Relaxed surfaces of Ba2GeO4 (Pna21)

Miller indices refer to the conventional cell with roughly a = 15.3 Å, b = 6.0 Å, c = 10.5 Å. A slab's termination, or an adsorbate's site, needn't be the most stable one. Unless it was free, the lattice is the bulk crystal's, which may come from another functional.

A (011) slab (32 Ba, 16 Ge and 64 O atoms), relaxed in r2SCAN with the first 54 atoms held:
112
Lattice="12.0561 0 0 0 15.1849 0 0 0 25.882" pbc="T T F"
O 11.624 9.552 11.035
O 5.596 13.225 11.035
Ba 5.413 3.104 11.09
Ba 11.441 4.488 11.09
Ge 11.428 7.818 11.146
Ge 5.4 14.959 11.146
O 8.608 11.199 11.179
O 2.579 11.578 11.179
Ge 11.365 0.226 11.255
Ge 5.337 7.366 11.255
Ba 5.296 10.697 11.294
Ba 11.324 12.081 11.294
O 11.368 1.96 11.48
O 5.34 5.633 11.48
O 3.901 0.226 11.933
O 9.929 7.366 11.933
O 6.801 8.133 11.909
O 0.773 14.644 11.909
O 6.701 0.541 12.083
O 0.673 7.052 12.083
O 3.989 8.077 12.145
O 10.017 14.7 12.145
Ba 1.926 1.901 12.532
Ba 7.954 5.692 12.532
Ba 1.791 9.493 12.768
Ba 7.819 13.284 12.768
Ba 8.884 1.899 13.114
Ba 2.856 5.693 13.114
Ba 8.788 9.492 13.28
Ba 2.76 13.285 13.28
O 4.17 3.24 13.559
O 10.198 4.352 13.559
O 6.567 10.886 13.702
O 0.539 11.891 13.702
O 6.976 3.607 14.012
O 0.948 3.986 14.012
O 3.805 10.832 14.194
O 9.833 11.945 14.194
O 11.356 9.437 14.421
O 5.328 13.34 14.421
Ba 5.334 0.698 14.547
Ba 11.362 6.894 14.547
Ge 11.404 3.57 14.604
Ge 5.376 4.022 14.604
O 2.49 0.485 14.746
O 8.518 7.108 14.746
Ba 5.244 8.29 14.704
Ge 11.342 11.163 14.712
Ge 5.314 11.615 14.712
Ba 11.272 14.487 14.704
O 11.159 1.845 14.762
O 5.131 5.748 14.762
O 2.263 7.819 14.777
O 8.291 14.958 14.777
Ba 11.723 2.06 8.098
Ba 5.695 5.532 8.098
Ba 11.76 9.698 8.305
Ba 5.732 13.079 8.305
O 9.448 10.459 8.605
O 3.42 12.319 8.605
O 9.527 2.953 8.66
O 3.499 4.64 8.66
O 6.689 3.365 8.751
O 0.661 4.227 8.751
O 2.259 9.543 9.104
O 6.716 10.837 9.124
O 0.688 11.94 9.124
O 8.287 13.234 9.104
O 2.175 1.91 9.253
O 8.203 5.683 9.253
Ge 2.215 3.672 9.361
Ge 8.243 3.92 9.361
O 5.592 0.314 9.486
O 11.62 7.278 9.486
O 5.293 7.655 9.523
Ge 2.294 11.269 9.456
Ge 8.322 11.509 9.456
O 11.321 15.122 9.523
Ba 8.328 0.573 9.601
Ba 2.3 7.02 9.601
Ba 8.203 8.26 9.615
Ba 2.175 14.517 9.615
O 8.212 3.433 11.072
O 2.184 4.159 11.072
Ba 2.463 3.183 16.189
O 5.11 3.46 16.247
O 11.138 4.133 16.247
Ba 8.491 4.409 16.189
Ge 8.53 7.652 16.434
Ba 2.329 10.802 16.412
O 5.562 11.38 16.429
O 11.59 11.398 16.429
Ba 8.357 11.976 16.412
Ge 2.502 15.125 16.434
Ge 8.443 0.138 16.509
Ge 2.415 7.454 16.509
O 8.534 9.418 16.52
O 2.506 13.36 16.52
O 8.481 1.869 16.817
O 2.453 5.724 16.817
O 4.017 8.088 16.932
O 10.045 14.689 16.932
O 4.088 0.475 16.979
O 10.116 7.118 16.979
O 1.259 0.892 17.22
O 7.287 6.7 17.22
O 1.247 8.494 17.318
O 7.275 14.283 17.318
Ba 11.04 1.791 17.559
Ba 5.012 5.801 17.559
Ba 11.044 9.228 17.767
Ba 5.016 13.549 17.767

A (310) slab (48 Ba, 24 Ge and 96 O atoms), relaxed in r2SCAN with the first 82 atoms held:
168
Lattice="10.4474 0 0 0 23.5877 0 0 0 30.0416" pbc="T T F"
Ge 3.57 8.722 12.329
O 6.366 14.543 12.345
O 8.909 5.258 12.388
Ba 8.778 13.015 12.479
Ba 7.571 16.967 12.537
O 10.389 20.843 12.465
Ba 10.434 9.143 12.592
Ba 1.252 4.995 12.686
O 2.846 7.159 12.715
O 2.846 18.958 12.711
O 10.366 16.778 12.768
O 8.933 0.938 12.894
Ge 5.275 13.273 12.871
Ge 0.052 1.674 13.297
O 3.709 14.009 13.274
O 5.142 21.756 13.401
O 8.07 7.788 13.453
Ba 6.476 9.952 13.483
O 8.07 19.577 13.457
Ba 5.211 5.804 13.577
Ba 2.348 21.568 13.631
Ba 3.554 1.932 13.69
O 5.165 17.692 13.703
O 1.143 0.404 13.823
Ge 8.794 6.225 13.839
O 3.685 9.689 13.781
O 1.143 11.997 13.992
Ge 3.57 18.31 14.185
O 8.933 10.991 14.359
O 5.857 12.593 14.395
Ba 1.252 14.695 14.447
O 5.857 0.699 14.479
O 10.366 2.983 14.451
O 10.389 6.594 14.531
Ba 7.571 2.724 14.597
Ba 10.434 18.496 14.645
Ba 8.778 22.326 14.567
O 8.909 14.356 14.655
O 2.664 16.924 14.759
O 2.664 4.921 14.936
Ge 5.275 22.669 14.888
O 7.887 5.422 15.106
Ge 0.052 11.261 15.154
O 7.887 17.006 15.282
Ba 2.348 7.619 15.444
Ba 5.211 15.434 15.397
O 3.685 19.574 15.387
O 5.165 3.749 15.511
Ba 3.554 11.604 15.474
O 5.142 7.359 15.591
O 0.634 9.644 15.562
Ba 6.476 19.236 15.595
O 0.634 21.337 15.647
O 3.709 22.94 15.682
Ge 8.794 15.621 15.857
O 6.366 21.933 16.05
Ge 3.57 4.118 16.202
O 6.366 9.939 16.218
O 8.909 0.653 16.261
O 10.389 16.239 16.339
Ba 8.778 8.411 16.352
Ba 7.571 12.363 16.411
Ba 10.434 4.539 16.465
Ba 1.252 0.391 16.559
O 2.846 2.555 16.588
O 10.366 12.174 16.641
O 2.846 14.353 16.584
Ge 5.275 8.669 16.745
O 8.933 19.922 16.768
O 3.709 9.405 17.147
Ge 0.052 20.658 17.17
O 8.07 3.184 17.326
O 8.07 14.973 17.331
O 5.142 17.152 17.274
Ba 5.211 1.2 17.45
Ba 6.476 5.348 17.356
Ba 2.348 16.964 17.504
O 5.165 13.087 17.576
Ba 3.554 20.915 17.563
Ge 8.794 1.621 17.713
O 3.685 5.085 17.654
O 1.143 19.387 17.696
O 1.504 6.938 8.325
O 8.897 9.545 8.802
Ba 0.95 9.302 8.873
O 9.218 5.56 9.061
O 4.605 3.757 9.334
O 2.075 23.541 9.292
Ge 0.361 6.161 9.419
Ba 2.484 2.462 9.809
O 7.705 12.069 9.829
Ba 3.586 6.283 9.902
Ba 5.725 10.625 9.907
O 4.919 22.249 9.948
O 1.318 4.826 10.1
Ge 8.8 10.754 10.057
O 1.347 16.666 10.333
Ge 3.308 22.823 10.319
Ba 8.844 3.578 10.595
Ba 7.833 7.304 10.618
O 0.117 7.44 10.662
O 10.414 11.127 10.704
Ba 1.008 19.105 10.691
O 8.812 19.054 10.784
Ge 5.32 3.878 10.914
O 9.003 15.259 10.949
O 5.987 5.508 11.012
O 2.472 21.417 11.015
Ba 0.115 23.017 10.992
O 2.604 9.512 11.053
Ge 0.147 15.78 11.305
O 8 9.895 11.416
O 3.601 0.523 11.542
O 6.516 2.743 11.51
Ba 5.254 20.273 11.455
O 5.155 8.457 11.565
O 7.913 21.765 11.558
Ba 6.317 0.176 11.674
O 0.606 2.28 11.718
O 4.946 11.967 11.745
Ba 2.225 12.104 11.691
O 1.178 14.418 11.841
Ba 3.362 16.073 11.8
O 3.893 3.918 12.014
Ge 8.741 20.283 11.996
O 9.117 6.425 18.027
Ge 3.517 13.648 18.046
Ba 8.586 17.858 18.241
O 6.402 19.513 18.201
O 5.83 8.063 18.323
O 10.169 21.963 18.297
Ba 1.093 10.167 18.368
Ba 7.448 21.827 18.351
O 10.379 1.886 18.476
O 1.292 7.599 18.531
O 8.824 9.82 18.499
O 2.689 12.166 18.484
O 2.776 0.448 18.626
Ba 0.03 13.657 18.587
Ge 5.371 18.151 18.737
O 7.827 0.831 18.988
O 0.764 4.835 19.03
Ba 5.339 10.914 19.05
O 7.696 12.513 19.027
Ge 0.096 6.464 19.127
O 3.78 18.672 19.093
O 3.588 14.877 19.258
O 5.19 22.803 19.338
O 5.34 2.903 19.38
Ba 2.609 3.038 19.424
Ba 3.62 6.765 19.446
Ba 6.232 14.825 19.351
Ge 8.532 11.108 19.722
O 6.57 17.264 19.709
O 6.542 5.517 19.942
Ge 3.576 23.176 19.985
Ba 8.809 4.06 20.14
O 10.143 11.682 20.094
Ba 0.501 23.306 20.134
Ba 7.708 7.881 20.233
O 2.481 21.861 20.213
Ge 5.585 4.181 20.622
O 9.829 6.586 20.707
O 7.299 10.39 20.749
O 3.994 4.783 20.981
O 3.674 0.798 21.239
Ba 6.173 1.041 21.169
O 6.728 3.405 21.716

A (310) slab (80 Ba, 40 Ge and 160 O atoms), relaxed in r2SCAN with the first 82 atoms held:
280
Lattice="10.4474 0 0 0 23.5877 0 0 0 37.7882" pbc="T T F"
Ge 3.57 4.118 16.202
O 6.366 9.939 16.218
O 8.909 0.653 16.261
O 10.389 16.239 16.339
Ba 8.778 8.411 16.352
Ba 7.571 12.363 16.411
Ba 10.434 4.539 16.465
Ba 1.252 0.391 16.559
O 2.846 2.555 16.588
O 10.366 12.174 16.641
O 2.846 14.353 16.584
Ge 5.275 8.669 16.745
O 8.933 19.922 16.768
O 3.709 9.405 17.147
Ge 0.052 20.658 17.17
O 8.07 3.184 17.326
O 8.07 14.973 17.331
O 5.142 17.152 17.274
Ba 5.211 1.2 17.45
Ba 6.476 5.348 17.356
Ba 2.348 16.964 17.504
O 5.165 13.087 17.576
Ba 3.554 20.915 17.563
Ge 8.794 1.621 17.713
O 3.685 5.085 17.654
O 1.143 19.387 17.696
O 1.143 7.393 17.865
Ge 3.57 13.706 18.058
O 8.933 6.386 18.233
O 5.857 7.989 18.268
Ba 1.252 10.091 18.32
O 10.366 21.967 18.324
O 10.389 1.99 18.404
Ba 8.778 17.722 18.441
O 5.857 19.683 18.353
O 8.909 9.752 18.528
Ba 10.434 13.892 18.518
Ba 7.571 21.708 18.471
O 2.664 12.32 18.633
O 2.664 0.317 18.809
Ge 5.275 18.065 18.761
O 7.887 0.818 18.979
Ge 0.052 6.657 19.027
O 7.887 12.402 19.155
Ba 2.348 3.015 19.318
Ba 3.554 7 19.348
Ba 5.211 10.83 19.27
O 3.685 14.97 19.26
O 0.634 5.04 19.436
O 5.165 22.732 19.384
O 5.142 2.755 19.464
Ba 6.476 14.632 19.468
O 0.634 16.733 19.52
O 3.709 18.336 19.556
Ge 8.794 11.017 19.73
O 6.366 17.329 19.923
O 6.366 5.335 20.092
O 8.909 19.637 20.134
Ge 3.57 23.102 20.076
Ba 8.778 3.807 20.225
O 10.389 11.635 20.212
Ba 7.571 7.759 20.284
Ba 10.434 23.523 20.338
Ba 1.252 19.374 20.432
O 10.366 7.57 20.514
O 2.846 9.749 20.458
O 2.846 21.538 20.462
Ge 5.275 4.064 20.618
O 8.933 15.318 20.641
O 3.709 4.801 21.021
Ge 0.052 16.054 21.044
O 5.142 12.548 21.147
Ba 6.476 0.744 21.229
O 8.07 10.369 21.204
O 8.07 22.168 21.2
Ba 5.211 20.183 21.323
O 5.165 8.483 21.45
Ba 2.348 12.36 21.378
Ba 3.554 16.311 21.436
O 3.685 0.481 21.527
O 1.143 14.783 21.57
Ge 8.794 20.604 21.586
O 1.411 6.885 8.302
Ba 0.846 9.257 8.778
O 8.7 9.49 8.855
O 9.176 5.518 9.099
O 4.523 3.766 9.345
O 2.075 23.47 9.309
Ge 0.32 6.121 9.454
Ba 3.568 6.228 9.733
Ba 2.456 2.384 9.823
Ba 5.668 10.693 9.819
O 7.761 12.076 9.925
O 4.873 22.125 10.008
O 1.308 4.799 10.115
Ge 8.774 10.681 10.129
O 1.459 16.578 10.313
Ge 3.275 22.737 10.364
Ba 8.835 3.499 10.587
Ba 7.766 7.306 10.552
O 2.802 9.518 10.554
O 0.065 7.415 10.681
O 10.43 11.01 10.664
Ba 1.004 19.007 10.759
Ge 5.286 3.84 10.911
O 8.627 18.99 10.895
O 5.967 5.466 11.026
O 9.104 15.319 10.965
O 2.372 21.382 11.078
Ba 0.127 22.911 11.06
O 6.501 2.673 11.374
O 5.275 8.558 11.38
Ge 0.271 15.8 11.358
O 8.042 9.875 11.537
O 4.845 12.28 11.451
Ba 5.301 20.146 11.514
O 3.574 0.455 11.57
O 8.017 21.784 11.628
Ba 6.289 0.126 11.655
O 0.61 2.243 11.711
Ba 2.171 12 11.718
Ge 3.605 8.769 11.948
Ba 3.447 15.936 11.906
O 1.167 14.391 11.96
O 3.916 3.824 12.077
Ge 8.705 20.237 12.09
Ba 8.593 13.169 12.218
O 3.004 7.16 12.4
O 8.966 4.997 12.53
O 6.046 14.765 12.503
Ba 7.727 16.915 12.495
O 2.959 18.832 12.564
O 10.382 20.646 12.57
Ba 1.313 4.96 12.708
Ba 10.341 9.033 12.682
O 0.073 16.966 12.716
O 8.832 1.008 12.868
Ge 5.197 13.272 12.851
Ge 10.44 1.637 13.256
O 7.989 7.59 13.373
O 3.5 9.801 13.38
O 5.143 21.694 13.441
Ba 5.208 5.85 13.524
Ba 6.474 9.779 13.536
O 3.633 13.764 13.533
O 5.272 17.745 13.607
O 7.998 19.65 13.589
O 0.966 0.235 13.724
Ba 3.432 1.841 13.712
Ba 2.357 21.44 13.697
Ge 8.814 6.123 13.854
O 1.081 11.907 14.019
Ge 3.639 18.25 14.091
O 5.981 12.384 14.153
O 5.83 0.698 14.389
O 0.034 2.89 14.473
O 10.407 6.636 14.467
O 8.892 10.776 14.53
Ba 7.575 2.725 14.551
O 8.834 14.395 14.618
Ba 1.191 14.579 14.573
O 2.856 16.766 14.621
Ba 8.763 22.348 14.555
Ba 10.379 18.515 14.683
Ge 5.266 22.683 14.882
O 2.631 4.962 14.986
O 8.003 5.362 15.207
Ge 0.018 11.183 15.203
O 7.916 17.046 15.282
O 3.597 19.484 15.335
Ba 2.36 7.638 15.389
Ba 3.565 11.587 15.381
Ba 5.245 15.438 15.371
O 5.167 3.743 15.509
O 5.139 7.428 15.529
O 0.696 9.611 15.649
Ba 6.455 19.237 15.599
O 0.644 21.352 15.668
O 3.692 22.957 15.658
Ge 8.782 15.631 15.852
O 6.331 21.988 16.084
O 1.108 2.735 21.704
Ge 3.558 9.091 21.936
O 8.915 1.766 22.13
O 5.867 3.37 22.12
O 5.92 15.111 22.139
Ba 1.231 5.485 22.189
O 10.362 17.295 22.259
O 10.39 20.979 22.279
Ba 0.021 9.284 22.417
Ba 8.789 13.135 22.408
Ba 7.583 17.085 22.4
O 8.821 5.239 22.453
O 2.693 7.677 22.507
Ge 5.242 13.539 22.586
O 2.779 19.36 22.581
O 7.855 19.76 22.802
Ge 0.043 2.039 22.907
Ba 5.155 6.207 23.105
Ba 3.539 2.375 23.233
O 8.08 7.957 23.167
Ba 6.415 10.143 23.215
O 3.611 10.327 23.17
Ba 2.352 21.998 23.237
O 3.668 13.946 23.258
O 5.183 18.086 23.321
O 5.258 21.833 23.316
O 0.606 0.436 23.4
O 0.757 12.338 23.635
Ge 8.863 6.472 23.697
O 6.305 12.816 23.769
Ge 3.59 18.6 23.934
O 6.19 0.9 24.064
Ba 7.581 3.282 24.092
Ba 8.656 22.881 24.076
O 2.774 5.072 24.199
O 0.048 6.977 24.181
O 10.367 3.028 24.347
O 8.857 10.959 24.255
Ba 1.25 14.944 24.252
Ba 10.432 18.873 24.264
O 8.724 14.922 24.408
O 2.765 17.133 24.415
Ge 5.216 23.086 24.532
O 3.609 0.126 24.92
Ge 10.421 11.451 24.937
O 5.297 7.756 25.072
Ba 5.117 15.69 25.106
Ba 6.537 19.762 25.081
O 5.158 4.077 25.218
O 8.183 5.89 25.224
Ba 2.504 7.807 25.293
O 0.822 9.957 25.285
O 3.742 19.725 25.258
O 8.228 17.562 25.388
Ba 3.369 11.553 25.57
Ge 3.482 4.485 25.698
O 9.14 20.899 25.711
O 6.391 10.331 25.828
Ge 8.829 15.953 25.841
Ba 8.67 8.786 25.883
Ba 1.065 1.009 26.133
Ba 7.395 12.722 26.07
O 5.833 22.48 26.077
O 8.797 0.679 26.218
O 2.794 2.939 26.16
Ba 0.077 4.576 26.274
O 10.069 12.442 26.338
O 2.818 14.847 26.251
Ge 5.495 8.923 26.43
O 0.051 16.165 26.408
O 1.277 22.049 26.414
Ba 5.351 1.811 26.728
O 7.596 3.341 26.711
O 3.88 9.403 26.823
O 0.744 19.257 26.762
O 3.403 5.732 26.893
Ge 0.062 20.882 26.877
Ba 6.227 5.716 27.029
O 5.206 13.712 27.124
O 5.289 17.307 27.107
O 8.026 15.204 27.234
Ba 2.542 17.416 27.237
Ba 3.611 21.224 27.201
Ge 8.498 1.985 27.424
O 6.683 8.145 27.475
Ge 3.55 14.042 27.659
O 6.532 19.923 27.673
O 10.097 2.597 27.78
O 2.537 12.646 27.863
Ba 0.445 14.03 27.969
Ba 7.68 22.338 27.966
Ba 8.792 18.495 28.055
Ge 5.544 18.601 28.334
O 9.746 20.956 28.444
O 7.298 1.253 28.479
O 3.952 19.204 28.69
O 3.476 15.232 28.934
Ba 6.07 15.465 29.011
O 6.635 17.838 29.487
